Relaxed point defects in MgGeO3 (R-3)

Each is one defect in a periodic cell, named by the atoms that it adds and removes. Nearby atoms may have rearranged, and its site needn't be the most stable one. Unless it was free, the lattice is the bulk crystal's, which may come from another functional.

One interstitial Cl atom (ClGe16Mg16O48, charge -1), loosely relaxed in r2SCAN:
81
Lattice="-4.9428 -8.5611 0 -9.8855 0 0 -4.9428 -2.8537 -9.1655" pbc="T T T"
Mg -9.957 -8.578 -8.864
Mg -12.366 -4.241 -8.851
Mg -14.871 -8.546 -8.77
Mg -7.441 -4.357 -8.702
O -11.779 -8.727 -8.059
O -11.441 -5.817 -8.059
O -9.366 -4.333 -8.05
O -13.914 -10.12 -7.983
O -9.061 -6.976 -8.032
O -6.349 -5.852 -8.02
O -8.963 -10.067 -7.931
O -16.668 -8.632 -7.94
O -14.039 -6.95 -7.93
O -14.144 -4.345 -7.928
O -6.598 -2.73 -7.934
O -11.587 -2.643 -7.946
Ge -12.399 -7.183 -7.178
Ge -7.418 -7.091 -7.098
Ge -9.945 -2.866 -7.073
Ge -4.967 -2.865 -7.054
Ge -12.405 -10.023 -6.774
Ge -9.929 -5.711 -6.824
Ge -17.334 -9.961 -6.694
Ge -14.824 -5.706 -6.684
O -8.116 -5.598 -6.242
O -10.939 -7.196 -6.11
O -13.063 -8.519 -5.87
O -10.613 -4.22 -5.866
O -15.693 -10.164 -5.812
O -10.783 -10.21 -5.821
O -8.09 -8.44 -5.814
O -15.831 -7.024 -5.79
O -13.182 -5.897 -5.816
O -5.591 -4.209 -5.793
O -8.441 -2.765 -5.832
O -13.358 -2.717 -5.783
Mg -9.94 -8.655 -5.031
Mg -14.824 -8.562 -4.953
Mg -12.384 -4.275 -4.912
Mg -7.416 -4.257 -4.929
Cl -9.496 -6.439 -4.417
Mg -12.365 -7.121 -4.289
Mg -9.9 -2.806 -4.238
Mg -4.927 -2.832 -4.23
Mg -7.328 -7.21 -4.088
O -6.395 -8.756 -3.362
O -11.285 -8.57 -3.375
O -14.2 -7.196 -3.404
O -6.616 -5.466 -3.369
O -4.002 -4.374 -3.376
O -11.703 -2.951 -3.366
O -6.718 -2.867 -3.364
O -8.985 -1.196 -3.404
O -11.587 -5.527 -3.273
O -4.071 -1.185 -3.346
O -8.922 -4.208 -3.221
Ge -4.977 -5.697 -2.495
Ge -7.362 -1.339 -2.495
O -8.56 -7.214 -2.418
Ge -2.444 -1.486 -2.403
Ge -9.819 -5.659 -2.315
Ge -14.818 -8.569 -2.131
Ge -12.383 -4.33 -2.105
Ge -7.417 -4.17 -2.076
Ge -9.775 -8.55 -1.994
O -13.177 -8.667 -1.257
O -5.66 -7.068 -1.276
O -10.586 -7.036 -1.163
O -13.398 -5.637 -1.225
O -10.775 -4.463 -1.165
O -5.779 -4.435 -1.245
O -3.136 -2.86 -1.226
O -8.044 -2.643 -1.218
O -10.788 -1.368 -1.238
O -5.912 -1.286 -1.237
O -8.409 -5.308 -1.003
O -3.281 -0.46 -1.02
Mg -7.551 -7.144 -0.55
Mg -9.847 -2.876 -0.352
Mg -4.951 -2.836 -0.395
Mg -12.393 -7.097 -0.326

One interstitial Cl atom (ClGe16Mg16O48, charge +1), loosely relaxed in r2SCAN:
81
Lattice="-4.9428 -8.5611 0 -9.8855 0 0 -4.9428 -2.8537 -9.1655" pbc="T T T"
Mg -14.828 -8.557 -8.841
Mg -12.333 -4.278 -8.831
Mg -7.379 -4.265 -8.822
Mg -9.862 -8.56 -8.737
O -6.434 -5.901 -8.083
O -13.853 -10.056 -7.952
O -16.637 -8.704 -7.964
O -13.909 -6.971 -8.042
O -9.047 -6.948 -7.969
O -14.154 -4.351 -8.039
O -6.58 -2.629 -7.97
O -8.885 -10.092 -7.932
O -11.665 -8.62 -7.924
O -11.361 -5.781 -7.932
O -9.171 -4.335 -7.896
O -11.521 -2.707 -7.906
Ge -7.405 -7.19 -7.122
Ge -9.882 -2.812 -7.054
Ge -4.926 -2.841 -7.117
Ge -12.332 -7.119 -7.044
Ge -14.797 -5.802 -6.906
Ge -17.314 -10.019 -6.671
Ge -12.339 -9.947 -6.711
Ge -9.888 -5.726 -6.725
O -5.761 -4.287 -6.188
O -15.754 -7.159 -5.989
O -13.233 -5.856 -5.855
O -15.701 -10.176 -5.777
O -10.719 -10.215 -5.795
O -8.101 -8.512 -5.821
O -12.998 -8.443 -5.804
O -10.867 -7.017 -5.797
O -8.27 -5.985 -5.838
O -10.446 -4.205 -5.752
O -13.38 -2.816 -5.792
O -8.443 -2.597 -5.789
Mg -7.962 -4.248 -5.098
Mg -14.8 -8.562 -4.938
Mg -9.913 -8.564 -4.93
Mg -12.324 -4.291 -4.917
Cl -5.992 -5.022 -4.538
Mg -7.457 -7.23 -4.288
Mg -12.345 -7.116 -4.222
Mg -9.941 -2.751 -4.18
Mg -4.927 -2.773 -4.128
O -11.357 -8.643 -3.359
O -6.402 -8.635 -3.362
O -9.217 -7.181 -3.368
O -11.505 -5.5 -3.356
O -11.701 -2.897 -3.351
O -4.072 -1.187 -3.356
O -14.132 -7.164 -3.299
O -8.882 -4.343 -3.338
O -6.739 -2.891 -3.26
O -9.024 -1.203 -3.344
O -3.921 -4.347 -3.222
O -6.57 -5.767 -3.007
Ge -9.869 -5.691 -2.466
Ge -7.389 -1.378 -2.436
Ge -2.451 -1.382 -2.45
Ge -4.804 -5.721 -2.249
Ge -14.794 -8.541 -2.097
Ge -9.863 -8.524 -2.104
Ge -12.307 -4.23 -2.077
Ge -7.407 -4.217 -2.018
O -13.154 -8.715 -1.21
O -8.222 -8.697 -1.226
O -10.531 -7.031 -1.222
O -8.381 -5.577 -1.2
O -10.676 -4.436 -1.238
O -8.063 -2.726 -1.175
O -3.102 -2.723 -1.202
O -10.84 -1.296 -1.23
O -5.876 -1.286 -1.196
O -5.501 -7.076 -1.092
O -13.236 -5.568 -1.109
O -5.751 -4.435 -1.146
Mg -9.876 -2.822 -0.42
Mg -12.313 -7.149 -0.307
Mg -7.389 -7.105 -0.341
Mg -4.901 -2.817 -0.332

One interstitial Cl atom (ClGe16Mg16O48, charge +3), loosely relaxed in r2SCAN:
81
Lattice="-4.9428 -8.5611 0 -9.8855 0 0 -4.9428 -2.8537 -9.1655" pbc="T T T"
Mg -14.838 -8.598 -8.843
Mg -12.372 -4.286 -8.786
Mg -7.412 -4.282 -8.818
Mg -9.87 -8.564 -8.693
O -13.897 -7.024 -8.077
O -6.436 -5.928 -8.074
O -9.063 -6.951 -7.964
O -11.369 -5.817 -7.963
O -13.854 -10.083 -7.937
O -8.879 -10.094 -7.939
O -16.629 -8.703 -7.933
O -11.665 -8.666 -7.912
O -14.249 -4.369 -7.909
O -9.199 -4.353 -7.913
O -11.54 -2.714 -7.894
O -6.583 -2.69 -7.912
Ge -7.437 -7.196 -7.111
Ge -12.316 -7.147 -7.054
Ge -4.933 -2.781 -7.113
Ge -9.89 -2.849 -7.045
Ge -14.804 -5.926 -6.948
Ge -17.299 -10.027 -6.665
Ge -12.373 -9.976 -6.68
Ge -9.894 -5.716 -6.724
O -6.083 -4.512 -6.006
O -15.782 -7.125 -5.907
O -13.24 -5.868 -5.893
O -10.735 -10.252 -5.77
O -15.706 -10.193 -5.762
O -13.006 -8.458 -5.799
O -8.119 -8.531 -5.832
O -10.878 -7.014 -5.804
O -8.278 -5.984 -5.823
O -10.479 -4.215 -5.766
O -13.446 -2.847 -5.768
O -8.449 -2.662 -5.776
Mg -7.888 -4.279 -4.982
Mg -14.808 -8.579 -4.937
Mg -9.921 -8.526 -4.937
Mg -12.28 -4.284 -4.929
Cl -5.404 -4.839 -4.618
Mg -7.471 -7.279 -4.341
Mg -12.335 -7.121 -4.228
Mg -9.936 -2.747 -4.194
Mg -4.941 -2.603 -4.051
O -6.509 -5.505 -3.656
O -11.341 -8.639 -3.369
O -6.395 -8.613 -3.35
O -9.209 -7.17 -3.381
O -14.123 -7.121 -3.283
O -11.52 -5.49 -3.338
O -8.918 -4.309 -3.32
O -11.698 -2.893 -3.334
O -6.784 -2.902 -3.297
O -9.02 -1.18 -3.344
O -4.029 -1.124 -3.35
O -3.929 -4.337 -3.156
Ge -9.866 -5.699 -2.487
Ge -2.434 -1.369 -2.431
Ge -7.389 -1.337 -2.439
Ge -4.725 -5.735 -2.179
Ge -14.802 -8.536 -2.109
Ge -9.842 -8.519 -2.093
Ge -12.259 -4.219 -2.046
Ge -7.467 -4.135 -2.021
O -8.296 -5.603 -1.31
O -5.794 -4.478 -1.262
O -13.174 -8.695 -1.198
O -8.217 -8.7 -1.198
O -10.504 -7.027 -1.217
O -5.561 -7.037 -1.155
O -10.64 -4.457 -1.218
O -8.087 -2.679 -1.158
O -3.092 -2.73 -1.189
O -10.836 -1.277 -1.215
O -5.885 -1.296 -1.224
O -13.209 -5.553 -1.047
Mg -9.909 -2.815 -0.432
Mg -12.283 -7.157 -0.295
Mg -7.402 -7.113 -0.32
Mg -4.92 -2.83 -0.343

One interstitial Cl atom (ClGe16Mg16O48, atomic moments summing to 0.9 μB), loosely relaxed in r2SCAN:
81
Lattice="-4.9428 -8.5611 0 -9.8855 0 0 -4.9428 -2.8537 -9.1655" pbc="T T T"
Mg -9.938 -8.579 -8.862
Mg -7.416 -4.331 -8.757
Mg -12.37 -4.243 -8.843
Mg -14.847 -8.538 -8.742
O -13.894 -10.102 -7.979
O -11.753 -8.678 -8.032
O -16.66 -8.636 -7.956
O -9.055 -6.967 -8.032
O -11.419 -5.801 -8.026
O -6.383 -5.825 -7.983
O -9.302 -4.338 -8.019
O -6.589 -2.703 -7.957
O -11.555 -2.648 -7.96
O -8.946 -10.073 -7.944
O -14.007 -6.937 -7.938
O -14.151 -4.347 -7.937
Ge -12.368 -7.152 -7.127
Ge -7.423 -7.105 -7.106
Ge -9.921 -2.863 -7.071
Ge -4.961 -2.862 -7.068
Ge -12.386 -10.009 -6.773
Ge -9.905 -5.699 -6.821
Ge -17.323 -9.971 -6.712
Ge -14.82 -5.706 -6.689
O -8.171 -5.722 -6.086
O -10.876 -7.119 -6.013
O -13.014 -8.497 -5.853
O -15.682 -10.167 -5.827
O -10.774 -10.217 -5.83
O -8.081 -8.45 -5.82
O -15.797 -7.051 -5.818
O -13.173 -5.892 -5.812
O -10.577 -4.229 -5.838
O -5.6 -4.211 -5.805
O -13.352 -2.724 -5.801
O -8.425 -2.75 -5.837
Mg -9.923 -8.687 -5.039
Mg -14.78 -8.582 -4.969
Mg -12.377 -4.263 -4.922
Mg -7.428 -4.25 -4.942
Mg -12.37 -7.113 -4.256
Mg -4.953 -2.855 -4.251
Mg -9.925 -2.776 -4.251
Mg -7.214 -7.224 -4.212
Cl -9.479 -6.549 -4.145
O -6.357 -8.794 -3.409
O -11.296 -8.592 -3.365
O -14.209 -7.191 -3.406
O -6.641 -5.473 -3.384
O -4.039 -4.37 -3.371
O -11.729 -2.949 -3.365
O -6.738 -2.883 -3.365
O -8.98 -1.199 -3.404
O -4.101 -1.238 -3.356
O -11.631 -5.475 -3.269
O -8.975 -4.166 -3.228
O -8.388 -7.467 -2.55
Ge -5.005 -5.704 -2.492
Ge -7.382 -1.365 -2.484
Ge -2.456 -1.464 -2.441
Ge -9.974 -5.487 -2.294
Ge -14.82 -8.572 -2.14
Ge -12.468 -4.276 -2.103
Ge -7.44 -4.187 -2.102
Ge -9.82 -8.586 -2.037
O -13.184 -8.675 -1.255
O -5.67 -7.071 -1.285
O -10.531 -7.01 -1.247
O -13.412 -5.625 -1.225
O -5.817 -4.453 -1.241
O -3.178 -2.802 -1.222
O -8.057 -2.675 -1.206
O -10.822 -1.349 -1.238
O -5.929 -1.293 -1.22
O -8.468 -5.404 -1.112
O -10.854 -4.398 -1.112
O -3.306 -0.396 -1.042
Mg -7.523 -7.13 -0.498
Mg -12.367 -7.094 -0.354
Mg -4.977 -2.847 -0.384
Mg -9.862 -2.832 -0.327

One interstitial Cl atom (ClGe16Mg16O48, charge +2, atomic moments summing to 0.9 μB), loosely relaxed in r2SCAN:
81
Lattice="-4.9428 -8.5611 0 -9.8855 0 0 -4.9428 -2.8537 -9.1655" pbc="T T T"
Mg -7.411 -4.265 -8.852
Mg -9.907 -8.551 -8.834
Mg -12.382 -4.253 -8.846
Mg -14.827 -8.546 -8.727
O -16.641 -8.659 -7.981
O -11.715 -8.649 -7.96
O -9.006 -6.92 -8.019
O -11.415 -5.813 -8.045
O -9.242 -4.3 -8.035
O -11.543 -2.673 -7.951
O -6.6 -2.677 -7.962
O -13.875 -10.078 -7.936
O -8.95 -10.063 -7.907
O -14.026 -6.918 -7.94
O -6.447 -5.769 -7.92
O -14.157 -4.347 -7.922
Ge -7.376 -7.152 -7.119
Ge -12.4 -7.134 -7.121
Ge -4.978 -2.87 -7.061
Ge -9.905 -2.839 -7.053
Ge -9.895 -5.633 -6.924
Ge -17.289 -10.004 -6.731
Ge -12.395 -9.997 -6.72
Ge -14.808 -5.695 -6.671
O -10.762 -7.095 -6.071
O -8.213 -5.799 -5.923
O -10.56 -4.251 -5.863
O -10.824 -10.291 -5.795
O -15.676 -10.191 -5.809
O -12.993 -8.461 -5.814
O -7.985 -8.46 -5.836
O -15.769 -7.053 -5.831
O -13.131 -5.895 -5.807
O -5.591 -4.227 -5.78
O -8.428 -2.76 -5.814
O -13.376 -2.682 -5.764
Mg -9.698 -8.988 -5.111
Mg -14.797 -8.605 -4.948
Mg -12.362 -4.243 -4.933
Mg -7.411 -4.215 -4.902
Cl -9.771 -6.851 -4.504
Mg -7.177 -7.135 -4.261
Mg -12.445 -7.134 -4.185
Mg -4.966 -2.934 -4.194
Mg -9.897 -2.835 -4.229
O -6.43 -8.698 -3.377
O -14.232 -7.2 -3.376
O -6.598 -5.474 -3.363
O -3.969 -4.404 -3.364
O -11.71 -2.941 -3.361
O -9.038 -1.215 -3.381
O -4.124 -1.203 -3.357
O -11.349 -8.604 -3.321
O -8.95 -4.336 -3.291
O -6.763 -2.901 -3.346
O -11.522 -5.522 -3.244
O -8.903 -7.013 -3.029
Ge -4.97 -5.702 -2.454
Ge -7.435 -1.397 -2.466
Ge -2.468 -1.426 -2.473
Ge -9.91 -5.532 -2.232
Ge -14.847 -8.552 -2.114
Ge -12.414 -4.258 -2.093
Ge -7.422 -4.227 -2.086
Ge -9.905 -8.586 -2.028
O -13.208 -8.702 -1.233
O -8.254 -8.736 -1.215
O -10.527 -7.031 -1.182
O -5.642 -7.047 -1.236
O -13.369 -5.598 -1.209
O -5.79 -4.45 -1.231
O -8.097 -2.722 -1.219
O -3.168 -2.743 -1.245
O -10.866 -1.321 -1.227
O -5.949 -1.317 -1.206
O -8.401 -5.472 -1.079
O -10.807 -4.386 -1.103
Mg -12.374 -7.108 -0.355
Mg -4.965 -2.849 -0.434
Mg -7.436 -7.112 -0.345
Mg -9.882 -2.802 -0.312
